Relaxed structures from a DFT study of Sc in place of Al paired with O in place of N at the 180° domain wall on (11-20) in wurtzite AlN

They can include metastable forms and reference structures, such as a clean host or a free molecule. Learned potentials proposed many of the starting structures, and made any amorphous part.

The defect with the wall at one place (Al119N119OSc, charge +1), relaxed in r2SCAN+rVV10:
240
Lattice="9.9454 0 0 0 10.7515 0 -0.0003 2.6871 23.3518" pbc="T T T"
N 2.799 2.965 0.818
Al 4.714 2.976 0.819
N 7.772 2.965 0.818
Al 9.686 2.976 0.819
N 0.314 4.737 0.817
Al 2.228 4.727 0.819
N 5.285 4.738 0.817
Al 7.199 4.727 0.819
N 2.8 8.341 0.817
N 7.772 8.341 0.818
Al 4.714 8.351 0.819
Al 9.686 8.351 0.818
N 0.314 10.113 0.813
Al 2.228 10.103 0.816
N 5.285 10.114 0.817
Al 7.199 10.103 0.818
N 2.812 0.272 2.345
Al 4.702 0.27 2.337
N 7.784 0.272 2.347
Al 9.674 0.269 2.329
N 0.325 2.053 2.347
Al 2.215 2.056 2.337
N 5.298 2.055 2.349
Al 7.187 2.057 2.337
N 2.812 5.647 2.348
Al 4.701 5.645 2.338
N 7.784 5.647 2.348
Al 9.674 5.644 2.336
N 0.326 7.427 2.342
Al 2.216 7.431 2.335
N 5.298 7.43 2.348
Al 7.187 7.431 2.336
N 2.808 2.953 3.897
Al 4.705 2.956 3.892
N 7.781 2.954 3.897
Al 9.678 2.954 3.89
N 0.322 4.742 3.893
Al 2.22 4.744 3.89
N 5.294 4.746 3.897
Al 7.191 4.745 3.89
N 2.809 8.329 3.894
Al 4.706 8.33 3.891
N 7.781 8.33 3.895
Al 9.678 8.327 3.881
N 0.324 10.118 3.883
Al 2.222 10.12 3.884
N 5.295 10.122 3.896
Al 7.19 10.12 3.887
N 0.322 2.052 5.449
Al 2.222 2.058 5.439
Al 7.191 2.06 5.439
N 2.809 5.639 5.448
Al 4.707 5.64 5.442
N 7.782 5.64 5.447
Al 9.679 5.634 5.434
N 0.325 7.425 5.434
Al 2.223 7.429 5.433
N 5.295 7.433 5.449
Al 7.191 7.43 5.434
N 2.812 11.018 5.441
Al 4.709 11.02 5.437
N 7.781 11.019 5.446
Al 9.678 11.017 5.411
N 5.294 2.059 5.45
N 2.803 2.949 7.003
Al 4.702 2.956 6.992
N 7.783 2.95 7
Al 9.678 2.951 6.987
N 0.323 4.735 6.994
Al 2.222 4.743 6.99
N 5.293 4.746 7.003
Al 7.189 4.745 6.989
N 2.812 8.328 6.994
Al 4.708 8.329 6.989
N 7.782 8.331 6.993
Al 9.676 8.321 6.961
N 0.329 10.112 6.963
Al 2.229 10.115 6.971
N 5.295 10.125 7.003
Al 7.188 10.117 6.98
Al 9.666 11.032 8.441
Al 7.18 2.064 8.545
N 2.814 5.642 8.547
Al 9.671 5.638 8.527
N 7.782 5.655 8.542
N 0.335 7.417 8.509
Al 2.227 7.42 8.532
Al 7.185 7.435 8.537
N 2.805 11.021 8.538
Al 4.705 11.027 8.543
N 0.321 2.038 8.576
Al 2.221 2.065 8.557
N 5.293 2.053 8.552
Al 4.702 5.644 8.551
N 5.297 7.437 8.555
N 7.801 11.016 8.554
O 0.371 10.001 9.871
Al 9.689 8.261 10.024
N 2.8 2.965 10.087
Al 4.717 2.981 10.08
N 7.745 2.983 10.064
Al 9.657 3.031 10.066
Al 2.229 4.734 10.079
N 5.278 4.748 10.088
N 0.311 4.774 10.07
Al 7.187 4.751 10.07
N 2.783 8.328 10.079
Al 4.712 8.34 10.082
N 7.802 8.355 10.068
Al 2.326 10.097 10.059
N 5.282 10.119 10.093
Al 7.18 10.098 10.06
Al 2.891 2.038 11.72
N 4.827 2.048 11.718
Al 7.829 2.115 11.726
N 9.738 2.211 11.729
Al 0.412 5.675 11.727
N 2.322 5.654 11.717
Al 5.383 5.669 11.727
N 7.306 5.668 11.711
Al 2.894 7.413 11.732
N 4.808 7.434 11.716
Al 7.871 7.433 11.729
N 9.802 7.469 11.708
Sc 0.198 11.021 11.689
N 2.311 11.007 11.672
Al 5.408 11.045 11.732
N 7.404 11.026 11.701
N 2.315 2.96 13.247
N 4.795 4.755 13.249
Al 2.901 10.124 13.244
N 4.807 10.131 13.244
Al 0.424 3.007 13.278
Al 5.379 2.97 13.262
N 7.266 2.982 13.265
Al 2.907 4.752 13.252
Al 7.878 4.767 13.258
N 9.77 4.786 13.265
Al 0.427 8.311 13.298
N 2.315 8.336 13.255
Al 5.382 8.331 13.256
N 7.27 8.328 13.254
Al 7.846 10.104 13.314
N 9.723 10.056 13.394
Al 2.898 2.066 14.813
N 4.792 2.069 14.806
Al 7.869 2.072 14.816
N 9.771 2.069 14.804
Al 0.42 5.649 14.831
N 2.317 5.645 14.805
Al 5.385 5.649 14.814
N 7.281 5.649 14.808
Al 2.905 7.436 14.819
N 4.798 7.442 14.805
Al 7.872 7.434 14.822
N 9.769 7.424 14.827
N 2.315 11.022 14.796
Al 5.373 11.032 14.822
N 7.266 11.035 14.822
Al 0.417 11.026 14.861
Al 0.412 2.96 16.371
N 2.309 2.959 16.357
Al 5.386 2.962 16.364
N 7.284 2.962 16.36
N 9.77 4.747 16.364
Al 2.902 4.75 16.364
N 4.798 4.752 16.357
Al 7.872 4.753 16.365
Al 0.411 8.337 16.376
N 2.309 8.336 16.357
Al 5.387 8.337 16.364
N 7.285 8.34 16.358
Al 2.899 10.126 16.364
N 4.794 10.127 16.358
Al 7.872 10.132 16.376
N 9.769 10.13 16.392
Al 2.902 2.064 17.914
N 4.798 2.064 17.908
Al 7.872 2.064 17.917
N 9.77 2.063 17.914
Al 0.415 5.646 17.918
N 2.312 5.647 17.908
Al 5.388 5.648 17.913
N 7.285 5.649 17.909
Al 2.901 7.439 17.914
N 4.799 7.439 17.907
Al 7.874 7.44 17.916
N 9.771 7.436 17.916
Al 0.416 11.025 17.934
N 2.313 11.024 17.91
Al 5.385 11.024 17.916
N 7.281 11.026 17.916
Al 0.417 2.961 19.464
N 2.314 2.959 19.46
Al 5.39 2.96 19.461
N 7.286 2.96 19.462
Al 2.904 4.75 19.461
N 4.801 4.751 19.459
Al 7.876 4.75 19.462
N 9.773 4.75 19.463
Al 0.417 8.335 19.466
N 2.314 8.334 19.461
Al 5.389 8.335 19.461
N 7.286 8.335 19.462
Al 2.904 10.125 19.462
N 4.8 10.126 19.461
Al 7.875 10.126 19.466
N 9.772 10.125 19.472
Al 0.422 5.648 21.016
N 2.312 5.65 21.009
Al 5.395 5.648 21.014
N 7.285 5.65 21.01
Al 2.909 7.434 21.014
N 4.799 7.433 21.008
Al 7.881 7.434 21.015
N 9.771 7.432 21.011
Al 0.423 11.024 21.02
N 2.313 11.026 21.01
Al 5.395 11.024 21.015
N 7.284 11.027 21.012
Al 2.909 12.81 21.013
N 4.799 12.809 21.008
Al 7.881 12.811 21.015
N 9.771 12.808 21.01
Al 0.412 2.977 22.532
N 2.326 2.966 22.538
Al 5.383 2.977 22.533
N 7.298 2.966 22.54
Al 2.898 4.728 22.532
N 4.812 4.739 22.539
Al 7.87 4.728 22.533
N 9.784 4.739 22.54
N 2.326 8.341 22.54
N 7.298 8.341 22.54
Al 0.411 8.352 22.534
Al 5.383 8.352 22.533
Al 2.898 10.103 22.533
N 4.812 10.114 22.539
Al 7.869 10.104 22.534
N 9.784 10.113 22.541

The defect with the wall at one place (Al119N119OSc, charge +1), relaxed in r2SCAN+rVV10:
240
Lattice="9.9454 0 0 0 10.7515 0 -0.0003 2.6871 23.3518" pbc="T T T"
N 2.806 2.965 0.819
Al 4.721 2.976 0.821
N 7.778 2.965 0.82
Al 9.692 2.976 0.821
N 0.32 4.737 0.819
Al 2.234 4.727 0.82
N 5.292 4.739 0.819
Al 7.206 4.727 0.821
N 2.807 8.341 0.819
N 7.778 8.341 0.82
Al 4.721 8.352 0.82
Al 9.692 8.351 0.82
N 0.32 10.113 0.815
Al 2.235 10.103 0.817
N 5.292 10.114 0.817
Al 7.206 10.103 0.82
N 2.818 0.272 2.345
Al 4.708 0.271 2.337
N 7.79 0.272 2.349
Al 9.679 0.27 2.332
N 0.331 2.053 2.349
Al 2.221 2.057 2.338
N 5.304 2.055 2.35
Al 7.193 2.057 2.34
N 2.818 5.647 2.349
Al 4.707 5.645 2.339
Al 9.68 5.644 2.338
N 0.332 7.428 2.345
Al 2.221 7.431 2.336
N 5.304 7.43 2.348
Al 7.193 7.431 2.338
N 7.79 5.647 2.35
N 2.813 2.954 3.897
Al 4.711 2.956 3.893
N 7.786 2.953 3.901
Al 9.683 2.955 3.892
N 0.328 4.743 3.895
Al 2.225 4.745 3.891
N 5.3 4.747 3.898
Al 7.196 4.745 3.893
N 2.814 8.33 3.895
Al 4.711 8.33 3.891
N 7.786 8.329 3.897
Al 9.683 8.327 3.885
N 0.328 10.118 3.886
Al 2.226 10.12 3.883
N 5.3 10.122 3.896
Al 7.196 10.12 3.89
Al 2.226 2.059 5.438
Al 7.196 2.059 5.443
N 2.814 5.641 5.448
Al 4.711 5.641 5.441
Al 9.683 5.635 5.436
N 0.329 7.427 5.438
Al 2.227 7.43 5.433
N 5.299 7.433 5.448
Al 7.195 7.43 5.437
N 2.817 11.02 5.438
Al 4.714 11.02 5.434
Al 9.68 11.018 5.414
N 0.327 2.054 5.451
N 5.3 2.059 5.45
N 7.786 5.64 5.451
N 7.785 11.018 5.451
N 7.789 2.95 7.007
N 2.81 2.952 7
Al 4.71 2.956 6.993
Al 9.683 2.952 6.992
N 0.328 4.737 6.996
Al 2.227 4.744 6.991
N 5.299 4.745 7.001
Al 7.195 4.745 6.995
N 2.813 8.331 6.994
Al 4.711 8.329 6.989
N 7.785 8.33 6.997
Al 9.678 8.321 6.966
N 0.33 10.114 6.968
Al 2.229 10.118 6.965
N 5.299 10.123 6.999
Al 7.192 10.117 6.989
Al 9.664 11.032 8.446
Al 2.228 2.071 8.547
N 2.816 5.64 8.547
Al 4.712 5.641 8.546
Al 9.675 5.638 8.526
N 0.329 7.426 8.52
Al 2.228 7.419 8.525
Al 7.189 7.434 8.537
N 2.808 11.024 8.528
Al 4.712 11.029 8.529
N 0.322 2.042 8.576
N 5.3 2.06 8.553
Al 7.195 2.064 8.553
N 7.78 5.646 8.552
N 5.297 7.438 8.551
N 7.793 11.007 8.568
O 0.406 10.003 9.889
Al 2.318 10.093 10.042
N 2.824 2.973 10.092
Al 4.712 2.968 10.103
N 7.775 2.963 10.108
Al 9.663 3.009 10.102
N 0.326 4.782 10.089
Al 2.219 4.761 10.104
N 5.301 4.752 10.107
Al 7.188 4.756 10.112
Al 9.662 8.247 10.058
N 2.808 8.318 10.093
Al 4.705 8.318 10.103
N 7.795 8.352 10.098
N 5.256 10.125 10.105
Al 7.156 10.125 10.119
N 5.257 2.049 11.643
Al 7.194 2.039 11.641
Al 2.252 2.113 11.642
N 0.346 2.212 11.644
N 2.795 5.657 11.641
Al 4.716 5.667 11.636
N 7.781 5.664 11.636
Al 9.693 5.678 11.639
Al 2.234 7.42 11.644
N 5.285 7.436 11.633
Al 7.2 7.424 11.643
N 0.312 7.472 11.628
N 2.661 11.016 11.628
Al 4.682 11.044 11.64
N 7.756 11.012 11.647
Sc 9.861 11.023 11.647
Al 0.439 3.03 13.315
N 2.355 2.98 13.294
Al 5.382 2.985 13.287
N 7.298 2.97 13.265
Al 2.913 4.747 13.294
Al 7.874 4.738 13.282
N 4.823 4.753 13.27
N 9.792 4.779 13.284
Al 0.415 8.319 13.327
N 2.324 8.33 13.28
N 7.29 8.34 13.276
Al 5.374 8.358 13.28
Al 2.871 10.098 13.305
N 4.776 10.127 13.261
Al 7.863 10.099 13.306
N 9.771 10.062 13.404
Al 2.921 2.065 14.824
N 4.807 2.063 14.808
Al 7.883 2.066 14.804
N 9.779 2.068 14.807
N 7.29 5.649 14.807
Al 0.43 5.65 14.831
N 2.321 5.653 14.816
Al 5.402 5.652 14.809
Al 2.917 7.434 14.822
N 4.804 7.44 14.805
Al 7.879 7.434 14.815
N 9.77 7.419 14.834
N 2.314 11.032 14.82
Al 5.389 11.029 14.806
N 7.279 11.03 14.81
Al 0.426 11.031 14.871
Al 0.424 2.961 16.377
N 2.321 2.96 16.365
Al 5.401 2.961 16.367
N 7.297 2.958 16.356
N 9.78 4.747 16.367
Al 2.914 4.75 16.372
N 4.81 4.753 16.356
Al 7.883 4.75 16.366
Al 0.419 8.338 16.381
N 2.318 8.337 16.361
Al 5.397 8.337 16.366
N 7.293 8.336 16.359
Al 2.911 10.126 16.376
N 4.806 10.128 16.354
Al 7.878 10.128 16.373
N 9.775 10.129 16.396
Al 2.911 2.064 17.92
N 4.808 2.063 17.909
Al 7.882 2.063 17.915
N 9.78 2.062 17.916
Al 0.424 5.646 17.921
N 2.322 5.648 17.913
Al 5.397 5.647 17.914
N 7.294 5.647 17.91
Al 2.909 7.439 17.918
N 4.807 7.439 17.908
Al 7.882 7.439 17.917
N 9.779 7.436 17.919
Al 0.424 11.024 17.938
N 2.322 11.025 17.917
Al 5.395 11.024 17.915
N 7.29 11.025 17.914
Al 0.426 2.96 19.467
N 2.323 2.959 19.465
Al 5.399 2.959 19.462
N 7.295 2.959 19.462
Al 2.913 4.75 19.464
Al 7.884 4.75 19.463
N 9.781 4.75 19.466
N 4.809 4.75 19.461
Al 0.425 8.334 19.469
N 2.322 8.334 19.464
Al 5.398 8.335 19.462
N 7.295 8.334 19.463
Al 2.913 10.124 19.467
N 4.809 10.126 19.461
Al 7.883 10.125 19.465
N 9.78 10.124 19.475
Al 0.43 5.648 21.019
Al 5.403 5.648 21.015
N 7.293 5.65 21.011
N 2.32 5.65 21.012
Al 2.917 7.434 21.017
N 4.806 7.432 21.01
Al 7.889 7.434 21.017
N 9.778 7.431 21.014
Al 0.43 11.024 21.023
N 2.32 11.026 21.013
Al 5.403 11.024 21.016
N 7.292 11.026 21.012
Al 2.917 12.81 21.017
N 4.807 12.808 21.009
Al 7.889 12.81 21.016
N 9.779 12.808 21.012
Al 0.418 2.977 22.534
N 2.333 2.966 22.54
Al 5.391 2.977 22.534
N 7.306 2.966 22.541
Al 2.905 4.728 22.535
N 4.82 4.739 22.54
Al 7.877 4.728 22.535
N 9.791 4.739 22.542
N 2.333 8.341 22.542
N 7.305 8.341 22.542
Al 0.418 8.352 22.537
Al 5.391 8.352 22.535
Al 2.905 10.103 22.535
N 4.82 10.114 22.54
Al 7.876 10.103 22.535
N 9.791 10.113 22.544

The defect with the wall at one place (Al119N119OSc, charge +1), relaxed in r2SCAN+rVV10:
240
Lattice="9.9454 0 0 0 10.7515 0 -0.0003 2.6871 23.3518" pbc="T T T"
N 2.806 2.965 0.82
Al 4.721 2.976 0.822
N 7.779 2.965 0.821
Al 9.693 2.976 0.822
N 0.32 4.738 0.819
Al 2.235 4.727 0.821
N 5.292 4.739 0.82
Al 7.207 4.727 0.822
N 2.807 8.341 0.82
N 7.778 8.341 0.82
Al 4.721 8.352 0.821
Al 9.693 8.351 0.82
N 0.32 10.114 0.816
Al 2.235 10.103 0.818
N 5.293 10.115 0.819
Al 7.206 10.103 0.82
N 2.818 0.272 2.347
Al 4.707 0.271 2.338
Al 9.679 0.27 2.333
Al 2.221 2.057 2.339
Al 7.193 2.057 2.341
N 2.817 5.647 2.35
Al 4.707 5.646 2.34
Al 9.679 5.644 2.338
N 0.331 7.428 2.346
Al 2.221 7.431 2.337
N 5.303 7.43 2.35
Al 7.193 7.431 2.339
N 7.789 0.272 2.35
N 0.33 2.054 2.351
N 5.303 2.055 2.351
N 7.789 5.647 2.351
N 2.812 2.954 3.898
Al 4.709 2.956 3.894
N 7.785 2.953 3.902
Al 9.682 2.955 3.893
N 0.326 4.744 3.896
Al 2.224 4.745 3.892
N 5.299 4.747 3.899
Al 7.195 4.745 3.894
N 2.812 8.33 3.896
Al 4.71 8.331 3.892
N 7.785 8.33 3.898
Al 9.681 8.328 3.886
N 0.327 10.119 3.889
Al 2.225 10.12 3.885
N 5.299 10.122 3.897
Al 7.194 10.12 3.892
Al 2.224 2.059 5.44
Al 7.194 2.06 5.444
N 2.812 5.641 5.449
Al 4.709 5.641 5.442
Al 9.681 5.636 5.437
N 0.327 7.427 5.44
Al 2.225 7.43 5.435
N 5.297 7.433 5.45
Al 7.193 7.431 5.438
N 2.814 11.019 5.441
Al 4.711 11.021 5.436
Al 9.679 11.018 5.417
N 0.325 2.054 5.453
N 5.297 2.059 5.452
N 7.784 5.64 5.452
N 7.783 11.018 5.452
N 2.807 2.952 7.001
Al 4.708 2.956 6.994
N 7.785 2.95 7.009
Al 9.679 2.953 6.993
N 0.325 4.738 6.998
Al 2.225 4.744 6.991
N 5.296 4.745 7.002
Al 7.192 4.746 6.996
N 2.811 8.331 6.996
Al 4.709 8.33 6.991
N 7.781 8.331 6.998
Al 9.675 8.322 6.969
N 0.326 10.113 6.974
Al 2.226 10.117 6.97
N 5.296 10.125 7.001
Al 7.189 10.118 6.989
N 2.812 5.642 8.547
Al 4.709 5.641 8.547
Al 9.674 5.639 8.53
N 0.325 7.429 8.524
Al 2.225 7.422 8.529
Al 7.188 7.436 8.54
N 2.797 11.023 8.533
Al 4.701 11.028 8.532
Al 9.665 11.032 8.453
N 0.318 2.043 8.577
Al 2.223 2.071 8.55
N 5.296 2.058 8.555
Al 7.192 2.066 8.557
N 7.779 5.649 8.552
N 5.295 7.438 8.553
N 7.792 11.008 8.569
O 0.397 10.019 9.919
N 2.812 2.967 10.095
Al 4.705 2.967 10.099
N 7.772 2.962 10.112
Al 9.667 3.007 10.101
N 0.32 4.785 10.094
Al 2.22 4.76 10.1
N 5.293 4.756 10.107
Al 7.187 4.759 10.106
Al 9.664 8.247 10.062
N 2.796 8.314 10.098
Al 4.7 8.313 10.101
N 7.791 8.352 10.102
Al 2.321 10.1 10.06
N 5.238 10.124 10.102
Al 7.133 10.123 10.101
N 0.321 7.471 11.648
N 2.718 11.019 11.645
Al 2.236 2.115 11.67
N 5.263 2.063 11.66
Al 7.157 2.075 11.671
N 0.36 2.205 11.664
Al 4.7 5.648 11.665
N 2.806 5.652 11.657
N 7.787 5.658 11.655
Al 9.676 5.658 11.666
Al 2.218 7.434 11.672
N 5.299 7.438 11.653
Al 7.187 7.438 11.67
Al 4.674 11.03 11.672
N 7.694 11.02 11.653
Sc 9.747 11.023 11.662
N 2.809 2.982 13.206
Al 4.718 2.993 13.202
N 7.768 2.97 13.192
Al 9.683 3.028 13.216
Al 2.23 4.745 13.201
Al 7.201 4.74 13.193
N 0.312 4.784 13.204
N 5.288 4.753 13.19
N 2.809 8.327 13.193
Al 4.717 8.343 13.195
N 7.762 8.34 13.198
Al 9.677 8.324 13.228
Al 2.254 10.087 13.242
N 5.242 10.124 13.199
Al 7.162 10.098 13.203
N 0.35 10.051 13.312
Al 7.87 2.038 14.835
Al 2.914 2.058 14.848
N 4.826 2.065 14.828
N 9.792 2.056 14.822
N 7.301 5.649 14.829
N 2.335 5.657 14.835
Al 5.389 5.665 14.841
Al 2.911 7.416 14.846
N 4.825 7.432 14.829
N 9.774 7.419 14.848
N 2.356 11.045 14.844
Al 5.375 11.049 14.847
N 7.292 11.025 14.822
Al 0.42 5.672 14.857
Al 7.861 7.413 14.85
Al 0.441 11.049 14.889
Al 0.43 2.962 16.365
N 2.32 2.966 16.365
Al 5.408 2.964 16.365
N 7.298 2.959 16.359
Al 2.919 4.75 16.367
N 4.808 4.747 16.361
Al 7.89 4.746 16.362
N 9.78 4.743 16.365
Al 0.428 8.34 16.367
N 2.32 8.342 16.359
Al 5.404 8.338 16.366
N 7.292 8.34 16.365
Al 2.924 10.125 16.376
N 4.81 10.123 16.367
Al 7.886 10.126 16.362
N 9.777 10.126 16.383
Al 2.915 2.064 17.92
N 4.812 2.063 17.909
Al 7.888 2.062 17.918
N 9.785 2.063 17.912
Al 0.427 5.647 17.921
N 2.324 5.648 17.912
Al 5.401 5.648 17.917
N 7.298 5.646 17.909
Al 2.912 7.439 17.918
N 4.81 7.439 17.91
Al 7.887 7.437 17.919
N 9.785 7.438 17.913
Al 0.427 11.024 17.933
N 2.325 11.024 17.917
Al 5.402 11.024 17.922
N 7.298 11.023 17.911
Al 0.428 2.96 19.464
N 2.326 2.96 19.464
Al 5.401 2.959 19.463
N 7.298 2.958 19.462
Al 7.887 4.749 19.462
N 9.784 4.75 19.464
Al 2.915 4.75 19.463
N 4.812 4.75 19.462
Al 0.428 8.334 19.466
N 2.325 8.335 19.463
Al 5.4 8.334 19.463
N 7.298 8.333 19.463
Al 2.915 10.125 19.467
N 4.812 10.125 19.464
Al 7.886 10.125 19.464
N 9.783 10.124 19.471
Al 0.432 5.648 21.018
Al 5.405 5.648 21.017
N 7.295 5.649 21.011
N 2.322 5.65 21.012
Al 2.918 7.434 21.017
N 4.808 7.432 21.011
Al 7.891 7.434 21.017
N 9.781 7.432 21.012
Al 0.432 11.024 21.021
N 2.322 11.026 21.014
Al 5.405 11.024 21.018
N 7.294 11.025 21.012
Al 2.919 12.81 21.017
N 4.809 12.809 21.01
Al 7.891 12.81 21.016
N 9.781 12.808 21.01
Al 0.419 2.977 22.534
N 2.334 2.966 22.541
Al 5.392 2.977 22.535
N 7.307 2.965 22.541
Al 2.906 4.728 22.535
N 4.821 4.74 22.541
Al 7.878 4.728 22.535
N 9.793 4.739 22.542
N 2.334 8.341 22.542
N 7.307 8.34 22.542
Al 0.419 8.352 22.536
Al 5.392 8.352 22.535
Al 2.906 10.103 22.536
N 4.821 10.115 22.542
Al 7.878 10.103 22.535
N 9.792 10.114 22.543

The defect with the wall at one place (Al119N119OSc, charge +1), relaxed in r2SCAN+rVV10:
240
Lattice="9.9454 0 0 0 10.7515 0 -0.0003 2.6871 23.3518" pbc="T T T"
N 2.806 2.965 0.819
Al 4.721 2.976 0.821
N 7.779 2.965 0.821
Al 9.693 2.976 0.821
N 0.32 4.738 0.819
Al 2.235 4.727 0.82
N 5.292 4.739 0.82
Al 7.207 4.727 0.822
N 2.806 8.341 0.819
N 7.778 8.341 0.821
Al 4.721 8.352 0.821
Al 9.693 8.352 0.82
N 0.32 10.114 0.816
Al 2.235 10.103 0.818
N 5.292 10.115 0.818
Al 7.206 10.103 0.821
N 2.818 0.272 2.346
Al 4.707 0.271 2.338
Al 9.679 0.27 2.333
Al 2.221 2.057 2.339
Al 7.193 2.057 2.341
N 2.817 5.647 2.35
Al 4.707 5.645 2.34
Al 9.679 5.644 2.339
N 0.331 7.428 2.346
Al 2.221 7.431 2.337
N 5.303 7.43 2.35
Al 7.193 7.431 2.339
N 7.789 0.272 2.351
N 0.33 2.054 2.35
N 5.303 2.055 2.351
N 7.789 5.647 2.352
N 2.812 2.954 3.898
Al 4.71 2.956 3.894
N 7.785 2.954 3.902
Al 9.682 2.955 3.893
N 0.327 4.744 3.897
Al 2.224 4.745 3.892
N 5.299 4.747 3.899
Al 7.195 4.745 3.895
N 2.813 8.33 3.896
Al 4.71 8.331 3.893
N 7.785 8.33 3.899
Al 9.682 8.328 3.886
N 0.327 10.119 3.888
Al 2.225 10.12 3.885
N 5.299 10.122 3.897
Al 7.195 10.12 3.892
Al 2.224 2.059 5.44
Al 7.194 2.06 5.445
N 2.812 5.641 5.449
Al 4.71 5.641 5.443
Al 9.682 5.636 5.438
N 0.327 7.427 5.441
Al 2.225 7.43 5.435
Al 7.193 7.431 5.439
N 2.814 11.019 5.441
Al 4.711 11.02 5.436
Al 9.679 11.018 5.417
N 0.325 2.054 5.453
N 5.298 2.059 5.452
N 7.785 5.641 5.453
N 5.297 7.434 5.45
N 7.784 11.019 5.453
N 2.808 2.952 7.001
Al 4.708 2.956 6.995
N 7.785 2.951 7.009
Al 9.68 2.953 6.993
N 0.325 4.738 6.999
Al 2.225 4.744 6.992
N 5.297 4.745 7.003
Al 7.192 4.746 6.997
N 2.811 8.331 6.997
Al 4.709 8.33 6.992
N 7.782 8.332 6.999
Al 9.675 8.322 6.97
N 0.327 10.113 6.973
Al 2.226 10.118 6.97
N 5.296 10.125 7.001
Al 7.189 10.118 6.989
Al 2.223 2.071 8.55
N 2.812 5.642 8.547
Al 4.709 5.641 8.548
Al 9.674 5.639 8.53
N 0.326 7.429 8.525
Al 2.226 7.422 8.53
Al 7.188 7.436 8.541
N 2.798 11.023 8.532
Al 4.702 11.028 8.531
Al 9.664 11.032 8.45
N 0.318 2.042 8.577
N 5.296 2.058 8.555
Al 7.192 2.066 8.557
N 7.78 5.649 8.553
N 5.295 7.438 8.553
N 7.793 11.008 8.569
O 0.398 10.017 9.912
N 2.812 2.968 10.094
Al 4.705 2.966 10.101
N 7.772 2.964 10.111
Al 9.667 3.006 10.102
N 0.32 4.785 10.095
Al 2.22 4.761 10.102
N 5.293 4.755 10.108
Al 7.188 4.761 10.109
Al 9.664 8.245 10.064
N 2.797 8.314 10.098
Al 4.701 8.312 10.104
N 7.792 8.354 10.102
Al 2.323 10.099 10.059
N 5.24 10.123 10.101
Al 7.135 10.125 10.104
N 2.711 11.013 11.646
Al 2.237 2.115 11.664
N 5.258 2.066 11.662
Al 7.16 2.078 11.665
N 0.355 2.204 11.665
N 2.801 5.648 11.66
Al 4.703 5.646 11.662
N 7.784 5.656 11.66
Al 9.679 5.657 11.665
Al 2.222 7.437 11.669
N 5.295 7.443 11.657
Al 7.191 7.443 11.668
N 0.317 7.479 11.654
Al 4.678 11.027 11.668
N 7.696 11.019 11.655
Sc 9.755 11.016 11.653
N 2.817 2.974 13.224
Al 4.702 2.972 13.233
N 7.779 2.967 13.21
Al 9.669 3.006 13.243
N 0.325 4.782 13.223
Al 2.216 4.76 13.23
N 5.299 4.755 13.21
Al 7.187 4.758 13.223
N 2.816 8.325 13.215
Al 4.702 8.328 13.226
N 7.776 8.341 13.217
N 5.265 10.125 13.213
Al 7.159 10.122 13.237
Al 9.664 8.314 13.264
N 0.361 10.064 13.341
Al 2.235 10.103 13.271
Al 7.204 2.047 14.749
N 0.311 2.061 14.745
N 5.293 2.06 14.746
N 5.288 7.432 14.748
N 7.769 11.029 14.75
Al 2.23 2.051 14.751
N 2.807 5.655 14.75
Al 4.72 5.667 14.75
N 7.771 5.653 14.75
Al 9.684 5.667 14.766
N 0.316 7.417 14.768
Al 2.23 7.414 14.758
Al 7.198 7.415 14.755
N 2.813 11.044 14.758
Al 9.685 11.047 14.797
Al 4.72 11.051 14.759
Al 0.416 2.98 16.397
N 2.33 2.969 16.381
Al 5.393 2.98 16.391
N 7.307 2.964 16.38
Al 2.907 4.731 16.391
N 4.822 4.742 16.379
Al 7.871 4.729 16.394
N 9.786 4.739 16.386
N 2.333 8.349 16.379
N 7.303 8.34 16.381
Al 0.417 8.359 16.399
Al 5.388 8.354 16.392
Al 2.909 10.111 16.398
N 4.824 10.12 16.382
Al 7.865 10.104 16.401
N 9.778 10.118 16.409
Al 2.917 2.062 17.912
Al 0.43 5.649 17.914
Al 5.403 5.649 17.912
N 2.321 5.652 17.91
N 7.293 5.651 17.913
Al 2.916 7.437 17.912
N 4.806 7.434 17.911
Al 7.89 7.435 17.914
N 9.78 7.433 17.915
Al 0.43 11.026 17.927
N 2.321 11.028 17.915
Al 5.402 11.026 17.916
N 7.29 11.028 17.918
N 4.807 12.811 17.91
Al 7.889 12.811 17.914
N 9.78 12.809 17.915
Al 0.428 2.96 19.466
N 2.325 2.958 19.461
Al 5.401 2.96 19.464
N 7.298 2.958 19.462
Al 2.915 4.75 19.463
Al 7.888 4.749 19.465
N 4.811 4.751 19.46
N 9.785 4.751 19.462
Al 0.428 8.335 19.467
N 2.325 8.333 19.461
Al 5.401 8.335 19.464
N 7.298 8.333 19.462
Al 2.915 10.124 19.467
N 4.811 10.126 19.463
Al 7.887 10.124 19.468
N 9.784 10.125 19.47
Al 0.432 5.647 21.017
N 2.322 5.65 21.01
Al 5.404 5.647 21.015
N 7.295 5.649 21.011
Al 2.918 7.435 21.015
N 4.808 7.432 21.01
Al 7.891 7.434 21.016
N 9.781 7.431 21.012
Al 0.432 11.023 21.02
N 2.322 11.026 21.012
Al 5.404 11.023 21.017
N 7.294 11.026 21.013
Al 2.919 12.811 21.015
N 4.809 12.808 21.01
Al 7.891 12.81 21.016
N 9.781 12.808 21.011
Al 0.42 2.977 22.534
N 2.334 2.966 22.54
Al 5.392 2.977 22.535
N 7.307 2.965 22.542
Al 2.906 4.728 22.534
N 4.821 4.739 22.541
Al 7.878 4.728 22.535
N 9.793 4.739 22.541
N 2.334 8.341 22.541
N 7.307 8.34 22.542
Al 0.419 8.352 22.536
Al 5.392 8.352 22.535
Al 2.906 10.103 22.535
N 4.821 10.115 22.541
Al 7.878 10.103 22.536
N 9.792 10.114 22.543
